Relaxed surfaces of Ba4TiBi4 (P42/nmc)

Miller indices refer to the conventional cell with roughly a = 10.2 Å, c = 7.2 Å. A slab's termination, or an adsorbate's site, needn't be the most stable one. Unless it was free, the lattice is the bulk crystal's, which may come from another functional.

A (110) slab (16 Ba, 16 Bi and 4 Ti atoms), relaxed in r2SCAN+rVV10:
36
Lattice="7.3584 0 0 0 14.3137 0 0 0 26.8617" pbc="T T F"
Ba 5.946 2.061 7.993
Ba 2.267 5.096 7.993
Ba 5.091 9.218 7.993
Ba 1.412 12.252 7.993
Bi 2.118 1.546 8.199
Bi 5.797 5.61 8.199
Bi 1.561 8.703 8.199
Bi 5.24 12.767 8.199
Ti 3.679 0 9.831
Ti 0 7.157 9.831
Bi 5.164 1.648 11.47
Bi 1.484 5.509 11.47
Bi 5.874 8.805 11.47
Bi 2.195 12.665 11.47
Ba 1.376 1.93 11.811
Ba 5.055 5.227 11.811
Ba 2.303 9.086 11.811
Ba 5.982 12.384 11.811
Ba 5.055 1.93 15.051
Ba 1.376 5.227 15.051
Ba 5.982 9.086 15.051
Ba 2.303 12.384 15.051
Bi 1.484 1.648 15.392
Bi 5.164 5.509 15.392
Bi 2.195 8.805 15.392
Bi 5.874 12.665 15.392
Ti 0 0 17.031
Ti 3.679 7.157 17.031
Bi 5.797 1.546 18.662
Bi 2.118 5.61 18.662
Bi 5.24 8.703 18.662
Bi 1.561 12.767 18.662
Ba 2.267 2.061 18.869
Ba 5.946 5.096 18.869
Ba 1.412 9.218 18.869
Ba 5.091 12.252 18.869

A (210) slab (24 Ba, 24 Bi and 6 Ti atoms), relaxed in r2SCAN+rVV10 with the first 32 atoms held:
54
Lattice="7.3584 0 0 0 22.6319 0 0 0 32.0552" pbc="T T F"
Bi 5.861 5.553 12.423
Ba 2.307 16.871 12.426
Ti 3.679 11.316 12.633
Ba 2.307 5.761 12.839
Bi 5.861 17.079 12.842
Bi 2.182 9.262 13.66
Ba 5.051 20.575 13.661
Ba 5.987 8.846 13.868
Bi 1.497 20.159 13.869
Ba 1.372 1.028 14.69
Bi 5.176 12.343 14.686
Ti 0 18.105 14.896
Bi 5.176 1.236 15.106
Ba 1.372 12.551 15.102
Ba 5.987 4.733 15.924
Bi 1.497 16.052 15.923
Bi 2.182 4.317 16.132
Ba 5.051 15.636 16.131
Bi 5.861 19.132 16.95
Ba 2.307 7.818 16.953
Ti 3.679 2.263 17.159
Bi 5.861 8.026 17.369
Ba 2.307 19.34 17.366
Bi 2.182 0.21 18.186
Ba 5.051 11.522 18.188
Bi 1.497 11.106 18.396
Ba 5.987 22.425 18.394
Bi 5.176 3.29 19.213
Ba 1.372 14.607 19.216
Ti 0 9.053 19.422
Ba 1.372 3.498 19.629
Bi 5.176 14.816 19.632
Ba 2.28 3.388 8.02
Bi 5.774 3.6 8.38
Bi 1.567 6.593 9.296
Ba 5.119 7.093 9.258
Ba 1.428 10 10.221
Ti 0.018 4.557 10.353
Bi 5.246 10.373 10.589
Bi 1.536 2.47 11.344
Ba 5.968 13.828 11.508
Bi 2.16 13.356 11.589
Ba 5.083 2.216 11.671
Ba 5.954 18.153 20.384
Ba 5.07 6.541 20.547
Bi 1.519 7.013 20.466
Bi 2.143 17.899 20.711
Bi 5.791 9.996 21.467
Ti 3.661 15.812 21.702
Ba 2.252 10.369 21.834
Ba 5.918 13.275 22.797
Bi 2.112 13.775 22.759
Bi 5.264 16.768 23.675
Ba 1.4 16.981 24.035
